Relaxed structures: Fm-3m SrO(100) on P-3m1 Cs2PtC2(10-10)

9 cells of SrO(100) on 4 of Cs2PtC2(10-10), with [01-1] along [0001]; the film is strained by +3.2% and −4.8% in the plane and +0.4% along its normal. The learned potential PET-MAD placed the film on the substrate, for up to three pairs of terminations. DFT then relaxed up to 6 Å on each side of the interface, with the rest of the substrate held and the rest of the film rigid, and the same atoms of each slab alone.

The interface (40 C, 40 Cs, 63 O, 20 Pt and 63 Sr atoms), relaxed in r2SCAN+rVV10:
226
Lattice="10.3974 0 0 0 11.2763 0 0 0 56" pbc="T T F"
Cs 3.608 2.84 7.49
Cs 8.807 2.84 7.49
Cs 3.608 8.478 7.49
Cs 8.807 8.478 7.49
Pt 0.29 0.009 9.051
C 2.255 0.009 9.062
C 3.522 0.014 9.082
Pt 5.488 0.009 9.051
C 7.454 0.009 9.062
C 8.721 0.014 9.082
Pt 0.29 5.648 9.051
C 2.255 5.647 9.062
Pt 5.488 5.648 9.051
C 7.454 5.647 9.062
C 3.522 5.652 9.082
C 8.721 5.652 9.082
Cs 1.432 2.823 10.736
Cs 6.631 2.823 10.736
Cs 1.432 8.461 10.736
Cs 6.631 8.461 10.736
Cs 3.76 0 12.305
Cs 8.958 0 12.305
Cs 3.76 5.638 12.305
Cs 8.958 5.638 12.305
Pt 0 2.819 13.932
C 1.965 2.819 13.932
C 3.234 2.819 13.932
Pt 5.199 2.819 13.932
C 7.163 2.819 13.932
C 8.433 2.819 13.932
Pt 0 8.457 13.932
C 1.965 8.457 13.932
C 3.234 8.457 13.932
Pt 5.199 8.457 13.932
C 7.163 8.457 13.932
C 8.433 8.457 13.932
Cs 1.439 0 15.56
Cs 6.638 0 15.56
Cs 1.439 5.638 15.56
Cs 6.638 5.638 15.56
Cs 3.76 2.819 17.187
Cs 8.958 2.819 17.187
Cs 3.76 8.457 17.187
Cs 8.958 8.457 17.187
Pt 0 0 18.815
C 1.965 0 18.815
C 3.234 0 18.815
Pt 5.199 0 18.815
C 7.163 0 18.815
C 8.433 0 18.815
Pt 0 5.638 18.815
C 1.965 5.638 18.815
C 3.234 5.638 18.815
Pt 5.199 5.638 18.815
C 7.163 5.638 18.815
C 8.433 5.638 18.815
Cs 1.439 2.819 20.443
Cs 6.638 2.819 20.443
Cs 1.439 8.457 20.443
Cs 6.638 8.457 20.443
Cs 3.76 0 22.07
Cs 8.958 0 22.07
Cs 3.76 5.638 22.07
Cs 8.958 5.638 22.07
Pt 0 2.819 23.698
C 1.965 2.819 23.698
C 3.234 2.819 23.698
Pt 5.199 2.819 23.698
C 7.163 2.819 23.698
C 8.433 2.819 23.698
Pt 0 8.457 23.698
C 1.965 8.457 23.698
C 3.234 8.457 23.698
Pt 5.199 8.457 23.698
C 7.163 8.457 23.698
C 8.433 8.457 23.698
Cs 1.412 11.274 25.324
Cs 6.64 11.274 25.341
Cs 1.399 5.636 25.376
Cs 6.61 5.636 25.38
Cs 3.766 2.797 26.895
Cs 8.966 2.804 26.933
Cs 3.762 8.468 26.895
Cs 8.962 8.46 26.933
C 1.678 11.267 28.534
C 2.947 11.268 28.564
Pt 4.91 11.268 28.572
C 6.877 11.267 28.571
C 8.146 11.268 28.582
Pt 10.112 11.268 28.553
C 1.56 5.629 28.663
C 2.83 5.629 28.69
Pt 4.791 5.63 28.698
C 6.759 5.628 28.676
C 8.029 5.629 28.705
Pt 9.994 5.63 28.695
Cs 1.501 2.833 29.989
Cs 6.586 2.844 30.006
Cs 1.499 8.423 29.99
Cs 6.584 8.412 30.006
Sr 3.961 5.627 32.839
Sr 0.465 5.627 32.926
Sr 3.96 1.823 33.04
O 2.212 3.719 33.025
O 5.702 3.717 33.04
Sr 7.44 5.627 32.952
O 2.211 7.533 33.025
O 5.702 7.536 33.04
Sr 3.96 9.429 33.04
Sr 0.459 1.817 33.139
O 9.15 3.722 33.117
O 9.15 7.531 33.117
Sr 0.459 9.436 33.139
Sr 7.446 1.816 33.163
Sr 7.446 9.437 33.163
O 2.211 11.264 33.172
O 5.701 11.264 33.189
O 9.15 11.264 33.256
O 3.955 5.627 35.533
O 0.491 1.873 35.611
O 3.954 1.876 35.572
O 7.419 1.873 35.622
Sr 2.23 3.771 35.554
Sr 5.678 3.77 35.564
Sr 9.156 3.774 35.603
O 0.493 5.627 35.551
O 7.417 5.627 35.553
Sr 2.23 7.482 35.555
Sr 5.678 7.483 35.564
Sr 9.156 7.479 35.603
O 0.491 9.38 35.611
O 3.954 9.378 35.572
O 7.419 9.38 35.623
Sr 2.233 11.265 35.634
Sr 5.674 11.265 35.644
Sr 9.157 11.265 35.689
Sr 0.489 1.868 38.181
Sr 3.955 1.868 38.181
Sr 7.421 1.868 38.181
O 2.222 3.747 38.181
O 5.688 3.747 38.181
O 9.154 3.747 38.181
Sr 0.489 5.627 38.181
Sr 3.955 5.627 38.181
Sr 7.421 5.627 38.181
O 2.222 7.506 38.181
O 5.688 7.506 38.181
O 9.154 7.506 38.181
Sr 0.489 9.386 38.181
Sr 3.955 9.386 38.181
Sr 7.421 9.386 38.181
O 2.222 11.265 38.181
O 5.688 11.265 38.181
O 9.154 11.265 38.181
O 0.489 1.868 40.766
O 3.955 1.868 40.766
O 7.421 1.868 40.766
Sr 2.222 3.747 40.766
Sr 5.688 3.747 40.766
Sr 9.154 3.747 40.766
O 0.489 5.627 40.766
O 3.955 5.627 40.766
O 7.421 5.627 40.766
Sr 2.222 7.506 40.766
Sr 5.688 7.506 40.766
Sr 9.154 7.506 40.766
O 0.489 9.386 40.766
O 3.955 9.386 40.766
O 7.421 9.386 40.766
Sr 2.222 11.265 40.766
Sr 5.688 11.265 40.766
Sr 9.154 11.265 40.766
Sr 0.489 1.868 43.35
Sr 3.955 1.868 43.35
Sr 7.421 1.868 43.35
O 2.222 3.747 43.35
O 5.688 3.747 43.35
O 9.154 3.747 43.35
Sr 0.489 5.627 43.35
Sr 3.955 5.627 43.35
Sr 7.421 5.627 43.35
O 2.222 7.506 43.35
O 5.688 7.506 43.35
O 9.154 7.506 43.35
Sr 0.489 9.386 43.35
Sr 3.955 9.386 43.35
Sr 7.421 9.386 43.35
O 2.222 11.265 43.35
O 5.688 11.265 43.35
O 9.154 11.265 43.35
O 0.488 1.868 45.933
O 3.954 1.868 45.933
O 7.42 1.868 45.933
Sr 2.223 3.748 45.934
Sr 5.689 3.748 45.934
Sr 9.155 3.748 45.934
O 0.488 5.627 45.933
O 3.954 5.627 45.933
O 7.42 5.627 45.933
Sr 2.223 7.507 45.934
Sr 5.689 7.507 45.934
Sr 9.155 7.507 45.934
O 0.488 9.386 45.933
O 3.954 9.386 45.933
O 7.42 9.386 45.933
Sr 2.223 11.266 45.934
Sr 5.689 11.266 45.934
Sr 9.155 11.266 45.934
O 2.22 3.743 48.416
O 5.686 3.743 48.416
O 9.152 3.743 48.416
O 2.22 7.501 48.416
O 5.686 7.501 48.416
O 9.152 7.501 48.416
O 2.22 11.26 48.416
O 5.686 11.26 48.416
O 9.152 11.26 48.416
Sr 0.488 1.867 48.49
Sr 3.954 1.867 48.49
Sr 7.42 1.867 48.49
Sr 0.488 5.626 48.49
Sr 3.954 5.626 48.49
Sr 7.42 5.626 48.49
Sr 0.488 9.385 48.49
Sr 3.954 9.385 48.49
Sr 7.42 9.385 48.49

The strained slab of Fm-3m SrO(100) alone (63 O and 63 Sr atoms), relaxed in r2SCAN+rVV10:
126
Lattice="10.3974 0 0 0 11.2763 0 0 0 28.8" pbc="T T F"
Sr 0.491 1.868 6.691
Sr 3.957 1.868 6.691
Sr 7.422 1.868 6.691
Sr 0.491 5.627 6.691
Sr 3.957 5.627 6.691
Sr 7.422 5.627 6.691
Sr 0.491 9.385 6.691
Sr 3.957 9.385 6.691
Sr 7.422 9.385 6.691
O 2.224 3.746 6.751
O 5.689 3.746 6.751
O 9.155 3.746 6.751
O 2.224 7.505 6.751
O 5.689 7.505 6.751
O 9.155 7.505 6.751
O 2.224 11.263 6.751
O 5.689 11.263 6.751
O 9.155 11.263 6.751
O 0.491 1.868 9.215
O 3.957 1.868 9.215
O 7.422 1.868 9.215
Sr 2.224 3.747 9.241
Sr 5.69 3.747 9.241
Sr 9.156 3.747 9.241
O 0.491 5.627 9.215
O 3.957 5.627 9.215
O 7.422 5.627 9.215
Sr 2.224 7.506 9.241
Sr 5.69 7.506 9.241
Sr 9.156 7.506 9.241
O 0.491 9.386 9.215
O 3.957 9.386 9.215
O 7.422 9.386 9.215
Sr 2.224 11.265 9.241
Sr 5.69 11.265 9.241
Sr 9.156 11.265 9.241
Sr 0.492 1.868 11.816
Sr 3.958 1.868 11.816
Sr 7.423 1.868 11.816
O 2.225 3.748 11.816
O 5.691 3.748 11.816
O 9.156 3.748 11.816
Sr 0.492 5.627 11.816
Sr 3.958 5.627 11.816
Sr 7.423 5.627 11.816
O 2.225 7.507 11.816
O 5.691 7.507 11.816
O 9.156 7.507 11.816
Sr 0.492 9.386 11.816
Sr 3.958 9.386 11.816
Sr 7.423 9.386 11.816
O 2.225 11.265 11.816
O 5.691 11.265 11.816
O 9.156 11.265 11.816
O 0.492 1.868 14.4
O 3.958 1.868 14.4
O 7.423 1.868 14.4
Sr 2.225 3.748 14.4
Sr 5.691 3.748 14.4
Sr 9.156 3.748 14.4
O 0.492 5.627 14.4
O 3.958 5.627 14.4
O 7.423 5.627 14.4
Sr 2.225 7.507 14.4
Sr 5.691 7.507 14.4
Sr 9.156 7.507 14.4
O 0.492 9.386 14.4
O 3.958 9.386 14.4
O 7.423 9.386 14.4
Sr 2.225 11.265 14.4
Sr 5.691 11.265 14.4
Sr 9.156 11.265 14.4
Sr 0.492 1.868 16.985
Sr 3.958 1.868 16.985
Sr 7.423 1.868 16.985
O 2.225 3.748 16.985
O 5.691 3.748 16.985
O 9.156 3.748 16.985
Sr 0.492 5.627 16.985
Sr 3.958 5.627 16.985
Sr 7.423 5.627 16.985
O 2.225 7.507 16.985
O 5.691 7.507 16.985
O 9.156 7.507 16.985
Sr 0.492 9.386 16.985
Sr 3.958 9.386 16.985
Sr 7.423 9.386 16.985
O 2.225 11.265 16.985
O 5.691 11.265 16.985
O 9.156 11.265 16.985
O 0.491 1.868 19.568
O 3.956 1.868 19.568
O 7.422 1.868 19.568
Sr 2.226 3.749 19.568
Sr 5.692 3.749 19.568
Sr 9.157 3.749 19.568
O 0.491 5.627 19.568
O 3.956 5.627 19.568
O 7.422 5.627 19.568
Sr 2.226 7.507 19.568
Sr 5.692 7.507 19.568
Sr 9.157 7.507 19.568
O 0.491 9.386 19.568
O 3.956 9.386 19.568
O 7.422 9.386 19.568
Sr 2.226 11.266 19.568
Sr 5.692 11.266 19.568
Sr 9.157 11.266 19.568
Sr 0.491 1.868 22.125
Sr 3.957 1.868 22.125
Sr 7.422 1.868 22.125
O 2.222 3.743 22.05
O 5.688 3.743 22.05
O 9.154 3.743 22.05
Sr 0.491 5.626 22.125
Sr 3.957 5.626 22.125
Sr 7.422 5.626 22.125
O 2.222 7.502 22.05
O 5.688 7.502 22.05
O 9.154 7.502 22.05
Sr 0.491 9.385 22.125
Sr 3.957 9.385 22.125
Sr 7.422 9.385 22.125
O 2.222 11.261 22.05
O 5.688 11.261 22.05
O 9.154 11.261 22.05
